Relaxed point defects in NaTc12Br25 (P-1)

Each is one defect in a periodic cell, named by the atoms that it adds and removes. Nearby atoms may have rearranged, and its site needn't be the most stable one. Unless it was free, the lattice is the bulk crystal's, which may come from another functional.

One interstitial H atom (Br50HNa2Tc24, charge +1), loosely relaxed in r2SCAN+rVV10:
77
Lattice="6.4356 -1.0369 -10.7965 9.0068 -10.4827 -0.012 -10.0193 -10.5647 0.0725" pbc="T T T"
Br 10.941 -6.309 -10.77
Na 5.981 -11.658 -10.695
Br 2.021 -10.028 -10.57
Br 11.433 -9.915 -10.6
Br 4.323 -3.068 -10.154
Br 3.857 -13.756 -10.088
Br 4.44 -19.297 -9.511
Tc 0.083 -8.848 -9.525
Br 4.972 -8.795 -9.431
Tc 9.552 -8.774 -9.429
Br 7.532 -17.418 -9.14
Br 8.012 -6.878 -8.936
Tc 2.093 -19.035 -8.652
Tc 2.606 -8.534 -8.691
Br -1.971 -11.831 -8.318
Br 7.527 -11.765 -8.16
Br 1.445 -11.84 -7.898
Br 10.977 -11.797 -7.935
Tc 0.725 -6.81 -7.948
Tc 0.252 -17.301 -7.806
Tc -0.273 -10.072 -7.787
Br 2.716 -16.829 -7.711
Tc 9.278 -10.02 -7.697
Br 3.174 -6.325 -7.722
Br 9.3 -14.899 -7.525
Br -0.195 -14.922 -7.276
Tc 11.823 -9.688 -6.963
Tc 2.229 -9.719 -6.919
Br 5.76 -15.316 -6.551
Br 6.202 -5.032 -6.49
Br -1.972 -8.864 -6.444
Br -5.028 -10.943 -6.298
Br 4.413 -10.827 -6.271
Br 7.66 -8.82 -6.26
Tc 0.342 -8.009 -6.196
Tc -0.037 -18.523 -6.046
Br 2.777 -13.985 -5.594
Br 3.257 -3.481 -5.605
Br 2.225 -18.631 -5.056
Br 2.534 -8.076 -5.071
Tc 5.034 -14.003 -4.59
Tc -4.507 -14.171 -4.53
Br 7.326 -13.051 -4.455
Br -2.176 -13.327 -4.38
Br 0.941 -11.244 -4.345
Br 10.52 -11.162 -4.347
Br -0.41 -6.451 -4.308
Br -0.725 -17.106 -4.148
H -2.045 -6.893 -3.95
Tc 3.142 -12.343 -3.764
Tc -6.334 -12.426 -3.696
Br -3.651 -7.221 -3.455
Br 5.601 -7.203 -3.423
Br 2.365 -15.841 -2.979
Tc 5.671 -11.928 -2.999
Br 2.72 -5.278 -2.95
Tc -3.789 -12.12 -2.944
Tc 5.194 -4.833 -2.852
Tc 4.801 -15.261 -2.846
Br -5.472 -10.327 -2.712
Br 3.899 -10.227 -2.727
Br 7.373 -10.167 -2.498
Br -2.029 -10.385 -2.435
Tc 2.892 -13.61 -2.029
Tc 3.372 -3.077 -2.011
Br -1.951 -4.56 -1.777
Br -2.568 -15.288 -1.713
Tc 5.436 -13.214 -1.292
Tc -4.086 -13.372 -1.22
Br 0.542 -13.429 -1.206
Br 1.03 -2.778 -1.168
Br 1.215 -18.968 -0.699
Br 1.594 -8.431 -0.537
Br -5.96 -12.22 -0.052
Br 3.503 -12.201 -0.11
Na -0.985 -20.976 -0.001
Br -4.836 -5.441 -0.02

One interstitial H atom (Br50HNa2Tc24, charge -1), loosely relaxed in r2SCAN+rVV10:
77
Lattice="6.4356 -1.0369 -10.7965 9.0068 -10.4827 -0.012 -10.0193 -10.5647 0.0725" pbc="T T T"
Na 5.943 -11.572 -10.76
Na 5.417 -22.067 -10.728
Br 0.92 -16.839 -10.715
Br 1.86 -9.948 -10.57
Br 11.44 -9.886 -10.619
Br 3.799 -13.653 -10.089
Br 4.414 -3.172 -10.115
Br 4.398 -19.237 -9.479
Br 4.878 -8.812 -9.506
Tc 9.524 -8.764 -9.482
Tc 0.002 -8.779 -9.419
Br 7.526 -17.3 -9.119
Br 7.958 -6.878 -9.021
Tc 2.046 -19.007 -8.651
Tc 2.49 -8.504 -8.684
Br 7.487 -11.746 -8.25
Br -2.15 -11.765 -8.179
Br 10.94 -11.775 -7.953
Tc 0.185 -17.284 -7.852
Br 1.302 -11.826 -7.869
Tc 0.709 -6.777 -7.928
Tc 9.222 -10.008 -7.753
Br 2.642 -16.799 -7.696
Br 3.158 -6.316 -7.742
Tc -0.383 -10.003 -7.637
Br -0.266 -14.902 -7.354
Br 9.314 -14.833 -7.428
Tc 11.751 -9.661 -6.965
Tc 2.108 -9.699 -6.894
Br 5.7 -15.444 -6.561
Br 6.221 -5.004 -6.496
Br -2.089 -8.648 -6.412
Br -5.098 -10.895 -6.288
Br 4.34 -10.86 -6.304
Br 7.577 -8.818 -6.334
Tc 9.895 -7.937 -6.165
Tc 0.305 -7.972 -6.117
H 0.418 -9.816 -5.976
Br 2.762 -13.994 -5.56
Br 3.278 -3.474 -5.646
Br 2.119 -18.596 -5.057
Br 2.556 -8.071 -5.061
Tc 5.04 -14.07 -4.604
Tc -4.497 -14.133 -4.546
Br 7.365 -13.194 -4.491
Br -2.176 -13.257 -4.386
Br 10.499 -11.169 -4.409
Br -0.346 -6.417 -4.295
Br -0.821 -17.068 -4.213
Br 0.961 -11.363 -4.07
Tc -6.343 -12.398 -3.745
Tc 3.205 -12.412 -3.693
Br 5.645 -7.169 -3.368
Br -3.826 -7.236 -3.347
Tc -3.813 -12.062 -2.962
Tc 5.741 -12.034 -3.025
Br 2.757 -5.255 -2.998
Br 2.308 -15.826 -2.935
Tc 5.218 -4.786 -2.858
Tc 4.775 -15.313 -2.842
Br 4.028 -10.271 -2.771
Br -5.523 -10.288 -2.748
Br -2.082 -10.32 -2.458
Br 7.477 -10.26 -2.523
Tc 3.37 -3.048 -2.055
Tc 2.942 -13.641 -1.932
Br -1.947 -4.679 -1.811
Br -2.548 -15.198 -1.702
Tc 5.481 -13.298 -1.286
Tc -4.105 -13.306 -1.232
Br 1.028 -2.8 -1.222
Br 0.594 -13.424 -1.013
Br 1.065 -18.939 -0.599
Br 1.626 -8.416 -0.63
Br 4.157 -15.584 -0.053
Br -6.009 -12.177 -0.086
Br 3.608 -12.122 -0.104

One interstitial H atom (Br50HNa2Tc24, atomic moments summing to 0.8 μB), loosely relaxed in r2SCAN+rVV10:
77
Lattice="6.4356 -1.0369 -10.7965 9.0068 -10.4827 -0.012 -10.0193 -10.5647 0.0725" pbc="T T T"
Br 10.947 -6.306 -10.769
Na 5.976 -11.651 -10.699
Br 1.995 -10.012 -10.583
Br 11.436 -9.918 -10.603
Br 3.841 -13.752 -10.081
Br 4.348 -3.058 -10.145
Br 4.432 -19.288 -9.509
Tc 0.08 -8.83 -9.503
Br 4.969 -8.803 -9.466
Tc 9.55 -8.78 -9.437
Br 7.529 -17.401 -9.125
Br 8.005 -6.883 -8.949
Tc 2.087 -19.039 -8.651
Tc 2.587 -8.518 -8.709
Br -1.993 -11.839 -8.307
Br 7.521 -11.764 -8.177
Br 1.436 -11.84 -7.907
Br 10.97 -11.8 -7.938
Tc 0.727 -6.815 -7.947
Tc 0.243 -17.308 -7.81
Tc -0.279 -10.071 -7.759
Br 2.708 -16.833 -7.704
Tc 9.267 -10.025 -7.706
Br 3.177 -6.323 -7.726
Br 9.315 -14.888 -7.481
Br -0.202 -14.929 -7.291
Tc 11.81 -9.692 -6.962
Tc 2.203 -9.712 -6.933
Br 5.772 -15.347 -6.555
Br 6.214 -5.022 -6.492
Br -1.987 -8.856 -6.434
Br -5.04 -10.944 -6.298
Br 4.405 -10.829 -6.289
Br 7.644 -8.826 -6.273
Tc 0.341 -8.036 -6.19
Tc 9.968 -7.964 -6.123
Br 2.793 -13.991 -5.593
Br 3.264 -3.481 -5.612
Br 2.208 -18.633 -5.055
Br 2.541 -8.086 -5.073
Tc 5.053 -13.992 -4.599
Tc -4.501 -14.163 -4.534
Br 7.36 -13.082 -4.451
Br -2.171 -13.312 -4.38
Br 0.966 -11.254 -4.352
Br 10.522 -11.165 -4.353
Br -0.406 -6.486 -4.268
Br -0.743 -17.106 -4.159
H -2.047 -6.9 -3.942
Tc -6.331 -12.422 -3.705
Tc 3.179 -12.367 -3.75
Br -3.67 -7.222 -3.484
Br 5.613 -7.194 -3.411
Br 2.367 -15.843 -2.97
Tc 5.686 -11.948 -3.021
Br 2.732 -5.273 -2.958
Tc -3.788 -12.109 -2.944
Tc 5.205 -4.823 -2.854
Tc 4.799 -15.245 -2.832
Br -5.477 -10.321 -2.716
Br 3.925 -10.238 -2.736
Br 7.403 -10.17 -2.507
Br -2.031 -10.381 -2.43
Tc 2.909 -13.623 -2.001
Tc 3.377 -3.072 -2.017
Br -1.951 -4.579 -1.76
Br -2.559 -15.273 -1.712
Tc 5.435 -13.228 -1.292
Tc -4.087 -13.362 -1.221
Br 0.539 -13.417 -1.175
Br 1.037 -2.783 -1.174
Br 1.181 -18.967 -0.688
Br 1.609 -8.428 -0.557
Br -5.965 -12.212 -0.057
Br 3.519 -12.188 -0.101
Na -0.988 -20.982 0.003
Br -4.856 -5.387 -0.01
